Relaxed point defects in MgSe (P63mc)

Each is one defect in a periodic cell, named by the atoms that it adds and removes. Nearby atoms may have rearranged, and its site needn't be the most stable one. Unless it was free, the lattice is the bulk crystal's, which may come from another functional.

One Se vacancy (Mg24Se23, charge -2), relaxed in r2SCAN+rVV10:
47
Lattice="8.4203 0 -6.7891 -4.2102 7.2922 -6.7891 4.2102 7.2922 6.7891" pbc="T T T"
Mg 5.976 8.523 -10.615
Mg 4.21 4.906 -10.236
Se 6.25 8.533 -7.844
Se 4.196 4.853 -7.645
Se 2.156 8.503 -7.615
Mg 6.324 6.113 -6.888
Mg 8.341 9.695 -6.874
Mg 4.249 2.427 -6.798
Mg 2.105 6.084 -6.777
Mg 0.047 9.712 -6.825
Mg 4.222 9.776 -6.821
Mg -2.085 6.093 -6.741
Mg 8.593 2.189 -6.242
Se 4.216 2.422 -4.254
Se 6.248 6.247 -4.317
Se 8.42 9.735 -4.267
Se -1.99 5.941 -4.174
Se 2.097 6.037 -4.181
Se -0.049 9.693 -4.244
Se 4.179 9.833 -4.219
Se 6.389 13.615 -4.134
Mg 6.731 1.793 -3.459
Mg 8.047 4.511 -3.391
Mg 4.291 4.85 -3.447
Mg 10.485 8.417 -3.363
Mg 2.077 8.51 -3.43
Mg 6.279 8.603 -3.416
Mg 4.274 12.298 -3.428
Mg 0.061 4.707 -3.258
Se 2.188 1.182 -0.903
Se 4.208 4.879 -0.841
Se 8.472 4.95 -0.754
Se 2.072 8.46 -0.829
Se 6.315 8.521 -0.839
Se 10.622 8.578 -0.786
Se 4.214 12.141 -0.838
Se 0.001 12.169 -0.801
Se 0.001 4.678 -0.67
Mg 6.324 6.075 -0.004
Mg 4.186 9.712 -0.012
Mg 2.062 6.015 0.068
Mg 10.558 6.172 0.087
Se 1.925 5.947 2.644
Se 6.257 6.036 2.565
Se 4.195 9.614 2.554
Mg 6.358 8.471 3.343
Mg 4.116 4.827 3.395

One Se vacancy (Mg24Se23, charge -1, atomic moments summing to 0.3 μB), relaxed in r2SCAN+rVV10:
47
Lattice="8.4203 0 -6.7891 -4.2102 7.2922 -6.7891 4.2102 7.2922 6.7891" pbc="T T T"
Mg 6.03 8.581 -10.496
Se 6.255 8.527 -7.796
Se 2.153 8.523 -7.659
Se 4.195 4.85 -7.642
Mg 6.311 6.101 -6.866
Mg 8.359 9.697 -6.853
Mg 4.238 2.429 -6.775
Mg -2.085 6.069 -6.762
Mg 2.106 6.097 -6.807
Mg 4.219 9.748 -6.783
Mg 8.524 2.296 -6.328
Se 6.285 6.148 -4.284
Se 8.422 9.714 -4.253
Se 4.252 2.433 -4.213
Se -2.054 6.021 -4.187
Se 2.073 6.069 -4.213
Se -0.055 9.716 -4.248
Se 4.195 9.787 -4.201
Se 6.374 13.563 -4.183
Mg 6.686 1.622 -3.495
Mg 2.144 1.209 -3.394
Mg 8.198 4.546 -3.44
Mg 4.226 4.879 -3.439
Mg 10.506 8.441 -3.359
Mg 2.065 8.518 -3.411
Mg 6.302 8.539 -3.401
Mg 8.409 12.171 -3.441
Mg 4.269 12.257 -3.419
Mg 0.016 4.773 -3.302
Se 2.133 1.2 -0.827
Se 4.201 4.879 -0.844
Se 8.441 4.888 -0.818
Se 2.08 8.474 -0.824
Se 6.326 8.51 -0.825
Se 10.605 8.558 -0.767
Se 4.219 12.142 -0.838
Se 0.002 12.157 -0.814
Se -0.005 4.721 -0.704
Mg 4.248 2.428 -0.042
Mg 2.071 6.035 0.048
Mg 6.321 6.068 -0.009
Mg 10.534 6.121 0.031
Mg 4.198 9.708 -0.008
Se 1.97 5.967 2.629
Se 6.293 6.067 2.569
Se 4.206 9.657 2.566
Mg 4.163 4.849 3.389

One Se vacancy (Mg48Se47, charge +2), relaxed in r2SCAN+rVV10:
95
Lattice="0 0 13.5781 12.6305 7.2922 0 0 14.5844 0" pbc="T T T"
Se 4.247 2.477 2.526
Se 2.153 6.084 2.514
Se 6.347 6.099 2.538
Se 0.005 9.705 2.538
Se 4.217 9.733 2.497
Se 8.409 9.77 2.515
Se 2.089 13.345 2.515
Se 6.298 13.394 2.538
Se 10.485 13.385 2.526
Se 8.427 17.024 2.5
Se 10.549 20.627 2.526
Mg 2.14 8.542 3.34
Mg 6.287 8.53 3.34
Mg 4.223 12.127 3.342
Mg 4.258 4.899 3.401
Mg 0.009 12.113 3.4
Mg 8.381 12.186 3.4
Mg 6.366 15.82 3.353
Mg 10.5 15.842 3.353
Mg 8.414 19.411 3.352
Mg 0.005 5.462 3.597
Mg 10.022 8.22 3.597
Mg 2.623 15.517 3.596
Se 4.22 4.873 5.948
Se 8.427 4.872 5.914
Se 2.103 8.502 5.907
Se 6.329 8.516 5.907
Se 0.003 12.151 5.948
Se 4.205 12.169 5.908
Se 8.414 12.165 5.948
Se 6.31 15.809 5.915
Se 10.529 15.798 5.915
Se 2.094 1.235 6.022
Se 10.544 8.518 6.025
Se 12.629 12.142 6.022
Mg 4.212 9.729 6.727
Mg 8.423 17.021 6.749
Mg 4.256 2.463 6.791
Mg 2.146 6.104 6.79
Mg 6.331 6.092 6.756
Mg 0.004 9.714 6.756
Mg 8.384 9.752 6.788
Mg 2.106 13.332 6.788
Mg 6.304 13.383 6.756
Mg 10.485 13.399 6.791
Mg 10.527 20.616 6.791
Mg 0.002 2.437 6.89
Se 4.248 2.458 9.339
Se 2.141 6.099 9.337
Se 6.333 6.093 9.316
Se 0.005 9.713 9.315
Se 4.214 9.729 9.294
Se 8.394 9.75 9.336
Se 2.107 13.34 9.336
Se 6.305 13.384 9.315
Se 10.495 13.395 9.339
Se 8.425 17.021 9.309
Se 10.529 20.627 9.339
Se 0.004 2.437 9.533
Mg 0.001 5.003 10.141
Mg 10.412 8.443 10.138
Mg 2.118 8.535 10.145
Mg 6.295 8.512 10.145
Mg 4.228 12.141 10.144
Mg 2.228 15.74 10.14
Mg 4.244 4.886 10.157
Mg 0.004 12.125 10.158
Mg 8.394 12.178 10.158
Mg 6.341 15.8 10.151
Mg 10.524 15.829 10.151
Mg 8.407 19.435 10.151
Mg 0.003 2.435 12.403
Se 0 4.919 12.725
Se 4.231 4.875 12.725
Se 8.418 4.865 12.717
Se 2.108 8.519 12.71
Se 6.316 8.51 12.71
Se 10.484 8.482 12.722
Se 0.003 12.143 12.726
Se 4.22 12.159 12.71
Se 8.41 12.172 12.725
Se 2.158 15.784 12.724
Se 6.324 15.802 12.717
Se 10.531 15.813 12.717
Mg 4.246 2.455 13.514
Mg 2.136 6.098 13.5
Mg 6.332 6.092 13.542
Mg 0.005 9.715 13.542
Mg 4.215 9.73 13.505
Mg 8.399 9.746 13.5
Mg 2.11 13.345 13.501
Mg 6.306 13.383 13.542
Mg 10.5 13.394 13.513
Mg 8.425 17.021 13.513
Mg 10.529 20.632 13.513

One Se vacancy (Mg48Se47), relaxed in r2SCAN+rVV10:
95
Lattice="0 0 13.5781 12.6305 7.2922 0 0 14.5844 0" pbc="T T T"
Mg 4.207 2.442 0.008
Mg 2.112 6.065 0.02
Mg 6.322 6.08 -0.001
Mg 0.004 9.719 0
Mg 4.213 9.722 0.015
Mg 8.433 9.731 0.019
Mg 2.101 13.371 0.02
Mg 6.315 13.372 0
Mg 10.523 13.359 0.005
Mg 10.542 20.661 0.008
Mg 0.002 2.429 0.322
Se 4.137 2.433 2.581
Se 2.072 6.013 2.586
Se 6.327 6.082 2.573
Se 10.579 6.143 2.579
Se 0.007 9.718 2.573
Se 4.219 9.728 2.597
Se 8.507 9.73 2.584
Se 10.569 13.302 2.577
Se 2.075 13.438 2.584
Se 6.315 13.374 2.573
Se 8.427 17.016 2.579
Mg 1.89 1.345 3.299
Mg 0.004 4.611 3.297
Mg 10.761 8.639 3.296
Mg 4.218 4.864 3.398
Mg 8.462 4.896 3.385
Mg 2.101 8.469 3.398
Mg 6.367 8.521 3.398
Mg 0.009 12.152 3.4
Mg 4.188 12.186 3.403
Mg 8.426 12.16 3.398
Mg 6.278 15.816 3.386
Mg 10.541 15.758 3.385
Se 2.065 1.245 5.897
Se -0.001 4.811 5.895
Se 10.576 8.532 5.896
Se 4.217 4.86 5.972
Se 2.11 8.495 5.974
Se 6.329 8.515 5.974
Se 0 12.151 5.974
Se 4.203 12.16 5.977
Se 8.426 12.16 5.972
Se 6.3 15.81 5.961
Se 10.528 15.783 5.961
Se 8.441 19.456 5.962
Mg 0.002 2.432 6.833
Mg 4.178 2.423 6.774
Mg 2.085 6.051 6.766
Mg 6.325 6.077 6.782
Mg 10.54 6.112 6.773
Mg 0.002 9.718 6.782
Mg 4.214 9.723 6.794
Mg 8.459 9.717 6.764
Mg 10.554 13.346 6.774
Mg 2.097 13.404 6.767
Mg 6.317 13.375 6.781
Mg 8.422 17.016 6.768
Se 8.423 17.015 9.346
Se 0.003 2.43 9.385
Se 4.183 2.415 9.363
Se 2.077 6.062 9.355
Se 6.316 6.078 9.359
Se 10.531 6.109 9.362
Se 0.006 9.726 9.359
Se 4.213 9.723 9.372
Se 8.451 9.706 9.352
Se 2.111 13.402 9.355
Se 6.319 13.367 9.359
Se 10.556 13.352 9.363
Mg 4.201 4.86 10.166
Mg 2.106 8.497 10.185
Mg 6.328 8.513 10.184
Mg 8.43 12.144 10.167
Mg 0.009 12.165 10.17
Mg 4.205 12.16 10.185
Mg 6.312 15.803 10.17
Mg 10.528 15.795 10.168
Mg 8.429 19.449 10.17
Mg 2.083 1.225 10.255
Mg 0.005 4.834 10.253
Mg 10.548 8.523 10.251
Se 4.216 4.866 12.741
Se 0.008 12.15 12.746
Se 8.417 12.153 12.743
Se 10.529 15.789 12.748
Se 8.433 19.451 12.75
Se 2.059 1.241 12.846
Se 0.004 4.805 12.845
Se 2.109 8.494 12.765
Se 6.328 8.517 12.764
Se 10.577 8.535 12.842
Se 4.204 12.156 12.764
Se 6.309 15.806 12.75
Mg 8.425 17.015 13.576

One Se vacancy (Mg48Se47, charge +1, atomic moments summing to 0.2 μB), relaxed in r2SCAN+rVV10:
95
Lattice="0 0 13.5781 12.6305 7.2922 0 0 14.5844 0" pbc="T T T"
Se 2.083 6.019 2.547
Se 6.329 6.091 2.534
Se 0.014 9.713 2.535
Se 4.216 9.728 2.543
Se 8.496 9.733 2.547
Se 2.073 13.429 2.549
Se 6.308 13.373 2.535
Se 8.426 17.014 2.544
Se 4.16 2.437 2.553
Se 10.561 6.124 2.552
Se 10.556 13.323 2.552
Mg 2.086 1.237 3.439
Mg 0.002 4.839 3.437
Mg 4.235 4.875 3.37
Mg 8.434 4.874 3.356
Mg 2.115 8.483 3.353
Mg 6.345 8.528 3.35
Mg 10.559 8.52 3.436
Mg 0.006 12.135 3.368
Mg 4.191 12.169 3.353
Mg 8.408 12.168 3.369
Mg 6.306 15.804 3.358
Mg 10.537 15.79 3.359
Se 4.223 4.868 5.935
Se 8.421 4.864 5.925
Se 2.111 8.5 5.921
Se 6.325 8.516 5.918
Se 0.006 12.144 5.932
Se 4.206 12.156 5.921
Se 8.415 12.16 5.933
Se 6.317 15.797 5.926
Se 10.534 15.801 5.926
Se 2.077 1.237 6
Se 0.001 4.823 5.998
Se 10.562 8.523 5.998
Mg 4.214 9.723 6.741
Mg 4.237 17.028 6.749
Mg 8.424 17.015 6.747
Mg 10.529 20.633 6.748
Mg 2.128 6.086 6.752
Mg 6.327 6.09 6.753
Mg 0.011 9.712 6.754
Mg 8.407 9.737 6.75
Mg 2.108 13.349 6.753
Mg 6.306 13.37 6.755
Mg 10.508 13.384 6.751
Mg 0.002 2.431 6.903
Se 2.137 6.091 9.319
Se 6.33 6.089 9.326
Se 0.011 9.71 9.327
Se 4.215 9.723 9.316
Se 8.399 9.741 9.317
Se 2.11 13.34 9.32
Se 6.307 13.373 9.328
Se 10.498 13.39 9.318
Se 4.251 17.036 9.316
Se 8.425 17.015 9.32
Se 10.53 20.62 9.316
Se 0.006 2.43 9.564
Mg 10.415 8.433 10.13
Mg 12.629 12.289 10.137
Mg 2.233 15.739 10.134
Mg 4.234 4.875 10.153
Mg 2.121 8.519 10.156
Mg 6.305 8.512 10.155
Mg 0.007 12.131 10.152
Mg 4.221 12.139 10.154
Mg 8.406 12.165 10.151
Mg 6.338 15.796 10.159
Mg 10.526 15.818 10.157
Mg 8.412 19.432 10.157
Mg 0.002 2.425 12.431
Se 4.227 4.869 12.722
Se 2.117 8.498 12.727
Se 6.322 8.521 12.726
Se 10.477 8.47 12.714
Se 0.005 12.139 12.72
Se 4.2 12.151 12.726
Se 8.411 12.163 12.72
Se 12.627 12.208 12.72
Se 2.164 15.774 12.717
Se 6.317 15.802 12.731
Se 10.527 15.798 12.729
Se 8.427 19.444 12.729
Mg 2.134 6.075 13.548
Mg 6.33 6.091 13.544
Mg 0.01 9.708 13.546
Mg 8.413 9.748 13.548
Mg 6.302 13.371 13.545
Mg 4.236 2.455 13.556
Mg 4.214 9.724 13.552
Mg 2.095 13.348 13.551
Mg 10.497 13.377 13.554
Mg 8.424 17.014 13.552
Mg 10.538 20.628 13.554

One interstitial Se atom (Mg24Se25, charge -2), relaxed in r2SCAN+rVV10:
49
Lattice="8.4203 0 -6.7891 -4.2102 7.2922 -6.7891 4.2102 7.2922 6.7891" pbc="T T T"
Se 4.204 7.289 -11.877
Mg 4.208 5.111 -10.309
Mg 2.331 8.392 -10.31
Mg 6.116 8.384 -10.313
Se 4.206 4.89 -7.673
Se 2.139 8.491 -7.675
Se 6.287 8.48 -7.671
Mg 2.032 6.029 -6.911
Mg 6.382 6.035 -6.897
Mg 4.21 9.796 -6.901
Mg 0.042 9.702 -6.84
Mg 8.382 9.696 -6.842
Mg 8.461 2.26 -6.465
Mg -2.275 6.124 -6.464
Mg 6.431 13.482 -6.453
Se 4.34 2.373 -4.264
Se 2.257 5.98 -4.295
Se 6.352 6.245 -4.282
Se -0.098 9.657 -4.263
Se 4.066 9.652 -4.286
Se 8.425 9.861 -4.265
Se 8.45 2.942 -3.906
Se -1.661 5.83 -3.908
Se 5.869 13.12 -3.892
Mg 4.383 4.829 -3.471
Mg 2.003 8.387 -3.471
Mg 6.28 8.667 -3.468
Mg 0.367 4.642 -3.216
Mg 8.464 5.29 -3.21
Mg 3.826 11.957 -3.212
Se 2.184 1.198 -0.857
Se 4.257 4.861 -0.88
Se 2.077 8.457 -0.879
Se 6.284 8.545 -0.875
Se 10.496 8.574 -0.857
Se -0.059 12.094 -0.856
Se 0.109 4.702 -0.668
Se 8.495 5.032 -0.662
Se 4.009 12.124 -0.663
Mg 8.415 9.761 -0.052
Mg 2.14 6.048 0.022
Mg 6.311 6.117 0.022
Mg 4.165 9.693 0.024
Se 6.134 6.01 2.566
Se 2.148 6.282 2.562
Se 4.375 9.611 2.567
Mg 4.047 4.797 3.406
Mg 6.47 8.402 3.405
Mg 2.141 8.698 3.407

One interstitial Se atom (Mg24Se25), relaxed in r2SCAN+rVV10:
49
Lattice="8.4203 0 -6.7891 -4.2102 7.2922 -6.7891 4.2102 7.2922 6.7891" pbc="T T T"
Se 5.077 6.479 -11.218
Mg 2.117 8.512 -10.144
Se 2.046 8.47 -7.58
Se 6.271 8.497 -7.649
Se 4.131 4.818 -7.522
Mg 1.991 6.042 -6.756
Mg 6.258 6.081 -6.821
Mg 4.161 9.713 -6.832
Mg 8.366 9.723 -6.822
Mg 6.295 13.35 -6.773
Mg 8.389 2.404 -6.669
Se -0.934 6.481 -4.434
Se 6.308 6.128 -4.253
Se 4.164 9.713 -4.259
Se 4.213 2.431 -4.174
Se 2.236 6.095 -4.193
Se 8.378 9.678 -4.234
Se 0.006 9.903 -4.222
Se 6.12 13.373 -4.204
Se 8.353 2.607 -4.127
Mg 2.107 1.232 -3.372
Mg 4.301 4.852 -3.377
Mg 8.398 5.003 -3.356
Mg 2.034 8.547 -3.414
Mg 6.249 8.515 -3.403
Mg -2.118 8.654 -3.42
Mg 4.052 12.115 -3.427
Mg 10.506 8.558 -3.334
Mg 0.305 4.675 -3.218
Mg 8.047 11.957 -3.228
Se -0.05 12.138 -0.864
Se 4.135 12.11 -0.883
Se 2.056 1.252 -0.821
Se 4.171 4.872 -0.822
Se 8.377 4.878 -0.799
Se 2.047 8.502 -0.842
Se 6.274 8.517 -0.835
Se 10.501 8.507 -0.77
Se -0.034 4.828 -0.733
Mg 4.17 2.44 0.016
Mg 2.073 6.093 0.014
Mg 6.268 6.09 -0.01
Mg 4.153 9.711 -0.026
Mg 2.052 13.386 -0.015
Mg 8.378 9.677 0.062
Se 6.261 6.144 2.545
Se 2.07 6.172 2.574
Se 4.202 9.688 2.554
Mg 4.166 4.986 3.386

One interstitial Se atom (Mg24Se25, charge +2), loosely relaxed in r2SCAN+rVV10:
49
Lattice="8.4203 0 -6.7891 -4.2102 7.2922 -6.7891 4.2102 7.2922 6.7891" pbc="T T T"
Mg 4.184 4.902 -10.119
Mg 2.055 8.503 -9.949
Se 4.206 4.882 -7.562
Se 6.276 8.541 -7.611
Se 2.156 8.498 -7.436
Mg 4.203 2.464 -6.806
Mg 8.356 9.753 -6.756
Mg 2.124 6.069 -6.659
Mg 6.22 6.168 -6.711
Mg 0.059 9.732 -6.694
Mg 6.335 13.356 -6.664
Mg 4.231 9.735 -6.622
Se 7.604 2.96 -6.066
Se 4.349 2.474 -4.252
Se -2.13 6.074 -4.203
Se 6.335 6.13 -4.159
Se 8.343 9.787 -4.194
Se 2.134 6.082 -4.075
Se 0.05 9.727 -4.144
Se 4.231 9.717 -4.066
Se 6.317 13.448 -4.116
Se 8.46 2.56 -3.84
Mg -0.01 4.869 -3.604
Mg -1.971 8.463 -3.371
Mg 4.261 4.866 -3.34
Mg 2.128 8.523 -3.264
Mg 6.316 8.522 -3.265
Mg 0.008 12.138 -3.302
Mg 4.267 12.136 -3.263
Mg 8.407 5.084 -3.154
Mg 0.162 2.088 -1.449
Se 10.374 8.395 -1.035
Se 2.358 1.086 -0.942
Se 4.238 4.822 -0.789
Se -0.045 4.889 -0.787
Se -0.011 12.177 -0.757
Se 8.448 4.863 -0.653
Se 6.328 8.45 -0.695
Se 2.058 8.472 -0.673
Se 4.261 12.087 -0.672
Mg 4.219 9.65 0.012
Mg 2.127 13.31 0.007
Mg 2.195 6.03 0.06
Mg 6.315 6.016 0.096
Se 2.112 6.003 2.596
Se 6.347 5.955 2.638
Se 4.303 9.627 2.727
Mg 1.99 8.467 3.114
Mg 6.608 8.363 3.263

One interstitial Se atom (Mg24Se25, charge +4), loosely relaxed in r2SCAN+rVV10:
49
Lattice="8.4203 0 -6.7891 -4.2102 7.2922 -6.7891 4.2102 7.2922 6.7891" pbc="T T T"
Mg 4.192 4.837 -10.116
Mg 2.124 8.417 -9.946
Se 6.26 8.724 -7.755
Se 4.269 4.806 -7.53
Se 2.213 8.479 -7.462
Mg 6.205 6.369 -6.975
Mg 2.137 6.058 -6.655
Mg 0.132 9.725 -6.713
Mg 4.21 9.824 -6.665
Mg 8.383 9.782 -6.733
Mg 6.373 13.328 -6.541
Se 6.75 3.436 -5.832
Se 6.374 5.937 -4.373
Se 4.449 2.486 -4.344
Se 8.303 2.565 -4.221
Se -2.157 6.071 -4.183
Se 0.114 9.786 -4.179
Se 2.118 6.088 -4.082
Se 4.25 9.648 -4.125
Se 8.383 9.703 -4.138
Se 6.306 13.357 -4.025
Mg -0.022 4.875 -3.68
Mg -1.827 8.446 -3.465
Mg 4.203 4.885 -3.332
Mg 2.137 8.517 -3.252
Mg 6.31 8.466 -3.345
Mg 8.498 5.005 -3.185
Mg 4.271 12.031 -3.206
Mg 0.059 12.153 -3.232
Mg 0.315 2.28 -1.396
Se 2.412 1.094 -0.922
Se 4.179 4.801 -0.806
Se 6.201 8.311 -0.796
Se -0.096 4.761 -0.687
Se 8.473 4.956 -0.694
Se 2.004 8.424 -0.667
Se 10.623 8.63 -0.664
Se 0.013 12.213 -0.696
Se 4.29 12.029 -0.624
Mg 8.189 9.638 -0.158
Mg 4.156 9.592 0.031
Mg 2.173 13.302 0.019
Mg 6.274 5.924 0.117
Mg 2.182 6.025 0.177
Se 6.404 5.905 2.645
Se 2.177 6.074 2.723
Se 4.387 9.627 2.76
Mg 2.09 8.53 3.217
Mg 6.636 8.284 3.297

One interstitial Se atom (Mg24Se25, charge -1, atomic moments summing to 0.7 μB), relaxed in r2SCAN+rVV10:
49
Lattice="8.4203 0 -6.7891 -4.2102 7.2922 -6.7891 4.2102 7.2922 6.7891" pbc="T T T"
Se 4.803 6.697 -11.282
Mg 2.31 8.349 -10.209
Se 6.258 8.497 -7.67
Se 4.11 4.826 -7.558
Se 2.066 8.417 -7.607
Mg 6.249 6.076 -6.838
Mg 4.148 9.704 -6.828
Mg 8.358 9.705 -6.833
Mg 8.411 2.414 -6.66
Mg 1.922 6.003 -6.688
Mg -0.015 9.673 -6.738
Mg -2.19 6.135 -6.646
Mg 6.346 13.35 -6.637
Se -0.705 6.666 -4.537
Se 6.375 6.175 -4.263
Se 4.05 9.625 -4.253
Se 4.355 2.345 -4.185
Se 2.455 5.933 -4.167
Se 8.368 9.735 -4.231
Se 0.005 9.996 -4.2
Se 8.389 2.73 -4.122
Se 5.87 13.235 -4.129
Mg 1.884 8.365 -3.493
Mg -2.116 8.621 -3.481
Mg 2.166 1.29 -3.384
Mg 6.218 8.562 -3.409
Mg 3.839 11.995 -3.356
Mg 4.496 4.739 -3.338
Mg 0.321 4.767 -3.317
Mg 8.453 5.091 -3.314
Mg 10.514 8.622 -3.327
Mg 8.001 12.066 -3.29
Se 2.014 8.451 -0.893
Se 2.066 1.267 -0.843
Se -0.048 4.825 -0.805
Se 4.224 4.826 -0.798
Se 8.412 4.893 -0.766
Se 6.276 8.517 -0.832
Se 10.52 8.488 -0.759
Se -0.045 12.137 -0.834
Se 4.048 12.068 -0.831
Mg 2.079 6.045 -0.035
Mg 6.291 6.088 0.018
Mg 4.112 9.663 -0.033
Mg 8.399 9.697 0.052
Se 2.077 6.253 2.533
Se 4.221 9.72 2.546
Se 6.196 6.195 2.561
Mg 4.12 5.058 3.427

One interstitial Se atom (Mg24Se25, charge +1, atomic moments summing to 0.6 μB), relaxed in r2SCAN+rVV10:
49
Lattice="8.4203 0 -6.7891 -4.2102 7.2922 -6.7891 4.2102 7.2922 6.7891" pbc="T T T"
Se 5.099 6.481 -11.385
Mg 2.048 8.511 -10.124
Mg 6.306 8.759 -10.127
Se 2.054 8.48 -7.569
Se 6.271 8.496 -7.614
Se 4.161 4.84 -7.532
Mg 2.042 6.06 -6.757
Mg 6.263 6.085 -6.768
Mg 4.158 9.709 -6.784
Mg 8.383 9.697 -6.776
Mg 8.364 2.414 -6.724
Se -0.983 6.503 -4.573
Se 4.199 2.449 -4.193
Se 8.34 2.513 -4.156
Se 2.204 6.093 -4.187
Se 6.305 6.105 -4.213
Se 4.199 9.711 -4.218
Se 8.386 9.693 -4.205
Se 0.034 9.822 -4.213
Se 6.147 13.383 -4.212
Mg 2.105 8.53 -3.366
Mg 6.278 8.497 -3.359
Mg 4.085 12.119 -3.423
Mg 4.276 4.852 -3.348
Mg 8.386 4.945 -3.34
Mg 10.5 8.528 -3.337
Mg 0.287 4.705 -3.2
Mg 8.049 11.977 -3.218
Se 2.052 1.328 -0.887
Se 4.177 12.119 -0.863
Se 4.174 4.875 -0.794
Se 8.361 4.851 -0.787
Se 2.053 8.49 -0.81
Se 6.277 8.514 -0.796
Se 10.494 8.496 -0.78
Se -0.064 12.118 -0.832
Se -0.046 4.856 -0.725
Mg 2.066 13.451 -0.302
Mg 4.179 2.445 -0.003
Mg 2.078 6.081 0.042
Mg 6.269 6.086 0.019
Mg 10.465 6.061 -0.001
Mg 4.152 9.705 -0.013
Mg 8.387 9.69 0.045
Se 2.061 6.121 2.602
Se 6.256 6.122 2.592
Se 4.156 9.731 2.555
Mg 6.286 8.556 3.347
Mg 4.158 4.943 3.397

One interstitial Se atom (Mg24Se25, charge +3, atomic moments summing to 0.7 μB), relaxed in r2SCAN+rVV10:
49
Lattice="8.4203 0 -6.7891 -4.2102 7.2922 -6.7891 4.2102 7.2922 6.7891" pbc="T T T"
Mg 4.223 4.844 -10.134
Mg 2.116 8.46 -9.939
Se 6.22 8.593 -7.686
Se 4.264 4.817 -7.573
Se 2.153 8.513 -7.436
Mg 6.202 6.242 -6.768
Mg 8.336 9.719 -6.765
Mg 2.246 6.095 -6.682
Mg 0.045 9.742 -6.71
Mg 4.209 9.767 -6.586
Mg 6.354 13.337 -6.609
Se 7.284 3.255 -5.842
Mg 0.039 4.825 -4.493
Se 4.402 2.443 -4.241
Se -2.119 6.064 -4.195
Se 6.347 6.137 -4.202
Se 8.35 9.739 -4.202
Se 0.095 9.755 -4.166
Se 2.177 6.052 -4.101
Se 6.338 13.398 -4.056
Se 4.229 9.725 -4.024
Se 8.479 2.604 -3.911
Mg 2.408 1.089 -3.432
Mg -1.882 8.443 -3.43
Mg 4.291 4.855 -3.338
Mg 2.123 8.483 -3.291
Mg 6.314 8.518 -3.265
Mg 0.038 12.138 -3.26
Mg 4.284 12.123 -3.183
Mg 8.422 5.144 -3.117
Mg 0.07 2.26 -1.507
Se 10.442 8.405 -0.966
Se 2.221 1.198 -0.851
Se 4.259 4.831 -0.786
Se 1.998 8.403 -0.706
Se 6.308 8.398 -0.709
Se -0.021 12.144 -0.727
Se -0.046 4.738 -0.623
Se 8.45 4.887 -0.627
Se 4.253 12.089 -0.504
Mg 4.167 9.544 -0.042
Mg 8.357 9.691 -0.016
Mg 2.038 13.389 0.007
Mg 2.228 6.003 0.121
Mg 6.316 5.995 0.18
Se 2.145 6.003 2.649
Se 6.39 5.97 2.728
Se 4.319 9.582 2.673
Mg 2.008 8.464 3.134

One interstitial Mg atom (Mg25Se24), relaxed in r2SCAN+rVV10:
49
Lattice="8.4203 0 -6.7891 -4.2102 7.2922 -6.7891 4.2102 7.2922 6.7891" pbc="T T T"
Mg 4.22 7.307 -11.849
Se 4.136 4.896 -7.517
Se 6.293 8.424 -7.517
Se 2.177 8.532 -7.52
Mg 6.335 5.978 -6.753
Mg 1.995 6.087 -6.753
Mg 4.269 9.8 -6.745
Se 4.253 2.478 -4.29
Se 0.034 9.681 -4.301
Se 8.388 9.741 -4.292
Se 2.092 6.069 -4.183
Se 6.357 6.073 -4.182
Se 4.223 9.764 -4.175
Se 8.452 2.446 -4.107
Se -2.102 6.079 -4.096
Se 6.312 13.388 -4.092
Mg 4.226 4.884 -3.407
Mg 2.128 8.509 -3.407
Mg 6.321 8.513 -3.403
Mg 0.035 4.817 -3.312
Mg 8.471 4.924 -3.299
Mg 4.155 12.167 -3.287
Mg 6.227 1.299 -3.243
Mg -1.975 8.58 -3.238
Mg 8.421 12.041 -3.243
Se -0.036 11.944 -1.053
Se 2.256 1.283 -1.021
Se 10.355 8.588 -1.04
Se -0.009 4.704 -0.761
Se 4.268 4.882 -0.842
Se 2.096 8.429 -0.843
Se 6.249 8.532 -0.84
Se 8.55 4.942 -0.748
Se 4.056 12.214 -0.737
Mg -0.012 2.158 -0.146
Mg 4.257 2.455 -0.066
Mg 2.093 5.99 -0.055
Mg 10.766 6.212 -0.112
Mg -0.001 9.643 -0.054
Mg 8.352 9.738 -0.055
Mg 1.832 13.472 -0.134
Mg 6.378 6.1 -0.039
Mg 4.142 9.75 -0.038
Se 2.111 6.064 2.5
Se 6.343 6.088 2.519
Se 4.213 9.74 2.52
Mg 4.23 4.834 3.225
Mg 2.085 8.515 3.234
Mg 6.353 8.539 3.25

One interstitial Mg atom (Mg25Se24, charge +1, atomic moments summing to 0.4 μB), loosely relaxed in r2SCAN+rVV10:
49
Lattice="8.4203 0 -6.7891 -4.2102 7.2922 -6.7891 4.2102 7.2922 6.7891" pbc="T T T"
Mg 4.237 7.318 -12.155
Se 4.222 4.88 -7.575
Se 2.138 8.514 -7.575
Se 6.32 8.507 -7.578
Mg 4.184 2.448 -6.79
Mg 2.128 6.09 -6.766
Mg 6.321 6.09 -6.769
Mg 4.229 9.729 -6.765
Se 8.439 2.402 -4.238
Se 4.217 2.486 -4.231
Se -2.116 6.12 -4.23
Se 2.122 6.115 -4.211
Se 6.326 6.069 -4.213
Se 0.073 9.729 -4.236
Se 4.266 9.737 -4.209
Se 8.422 9.701 -4.233
Se 6.385 13.4 -4.226
Mg 2.131 1.252 -3.425
Mg 0.051 4.888 -3.397
Mg 4.211 4.898 -3.367
Mg 8.426 4.896 -3.391
Mg 2.165 8.534 -3.369
Mg 6.338 8.488 -3.368
Mg 4.231 12.143 -3.386
Mg 6.235 1.285 -3.303
Mg -1.977 8.589 -3.304
Mg 8.455 12.05 -3.304
Se 2.189 1.269 -0.868
Se 10.47 8.553 -0.868
Se 0.018 12.056 -0.886
Se 8.41 4.847 -0.831
Se 0.011 4.925 -0.838
Se 4.228 4.89 -0.806
Se 2.147 8.507 -0.809
Se 6.316 8.502 -0.807
Se 4.264 12.149 -0.826
Mg 0.01 2.497 -0.171
Mg 10.524 6.053 -0.153
Mg 2.146 13.352 -0.161
Mg 4.259 2.469 -0.005
Mg 2.132 6.097 0.015
Mg 6.325 6.085 0.019
Mg 0.032 9.678 -0.002
Mg 4.235 9.723 0.018
Se 2.122 6.067 2.58
Se 6.367 6.098 2.585
Se 4.216 9.757 2.585
Mg 4.253 4.86 3.355
Mg 2.111 8.511 3.365
